Relaxed structures: Im-3m Nb(110) on P63/m Ti3Se4(11-20)

16 cells of Nb(110) on 2 of Ti3Se4(11-20), with [3-31] along [0001]; the film is strained by +1.8% and −2.6% in the plane and +0.8% along its normal. The learned potential PET-MAD placed the film on the substrate, for up to three pairs of terminations. DFT then relaxed up to 6 Å on each side of the interface, with the rest of the substrate held and the rest of the film rigid, and the same atoms of each slab alone.

The strained slab of Im-3m Nb(110) alone (Nb80), relaxed in r2SCAN+rVV10:
80
Lattice="7.136 0 0 0 17.0733 0 0 0 22.4" pbc="T T F"
Nb 6.836 0.732 6.592
Nb 2.376 1.8 6.592
Nb 5.052 2.866 6.592
Nb 0.592 3.934 6.592
Nb 3.268 5.001 6.592
Nb 5.944 6.068 6.593
Nb 1.484 7.135 6.592
Nb 4.16 8.202 6.592
Nb 6.836 9.269 6.592
Nb 2.376 10.336 6.592
Nb 5.052 11.403 6.592
Nb 0.592 12.47 6.593
Nb 3.268 13.537 6.592
Nb 5.944 14.604 6.593
Nb 1.484 15.671 6.592
Nb 4.16 16.739 6.592
Nb 1.93 0.2 8.846
Nb 4.606 1.267 8.846
Nb 0.146 2.334 8.846
Nb 2.822 3.401 8.846
Nb 5.498 4.468 8.846
Nb 1.038 5.535 8.846
Nb 3.714 6.602 8.846
Nb 6.39 7.669 8.846
Nb 1.93 8.736 8.846
Nb 4.606 9.803 8.846
Nb 0.146 10.871 8.846
Nb 2.822 11.938 8.846
Nb 5.498 13.005 8.846
Nb 1.038 14.072 8.846
Nb 3.714 15.139 8.846
Nb 6.39 16.206 8.846
Nb 6.836 0.734 11.198
Nb 2.376 1.801 11.198
Nb 5.052 2.868 11.198
Nb 0.592 3.935 11.198
Nb 3.268 5.002 11.198
Nb 5.944 6.069 11.198
Nb 1.484 7.137 11.198
Nb 4.16 8.204 11.198
Nb 6.836 9.271 11.198
Nb 2.376 10.338 11.198
Nb 5.052 11.405 11.198
Nb 0.592 12.472 11.198
Nb 3.268 13.539 11.198
Nb 5.944 14.606 11.198
Nb 1.484 15.673 11.198
Nb 4.16 16.74 11.198
Nb 1.928 0.199 13.559
Nb 4.604 1.266 13.559
Nb 0.144 2.333 13.559
Nb 2.82 3.401 13.559
Nb 5.496 4.468 13.559
Nb 1.036 5.535 13.559
Nb 3.712 6.602 13.559
Nb 6.388 7.669 13.559
Nb 1.928 8.736 13.559
Nb 4.604 9.803 13.559
Nb 0.144 10.87 13.559
Nb 2.82 11.937 13.559
Nb 5.496 13.004 13.559
Nb 1.036 14.071 13.559
Nb 3.712 15.138 13.559
Nb 6.388 16.206 13.559
Nb 6.833 0.73 15.799
Nb 2.373 1.797 15.799
Nb 5.049 2.864 15.799
Nb 0.589 3.931 15.799
Nb 3.265 4.998 15.799
Nb 5.941 6.065 15.799
Nb 1.481 7.132 15.799
Nb 4.157 8.199 15.799
Nb 6.833 9.267 15.799
Nb 2.373 10.334 15.799
Nb 5.049 11.401 15.799
Nb 0.589 12.468 15.799
Nb 3.265 13.535 15.799
Nb 5.941 14.602 15.799
Nb 1.481 15.669 15.799
Nb 4.157 16.736 15.799
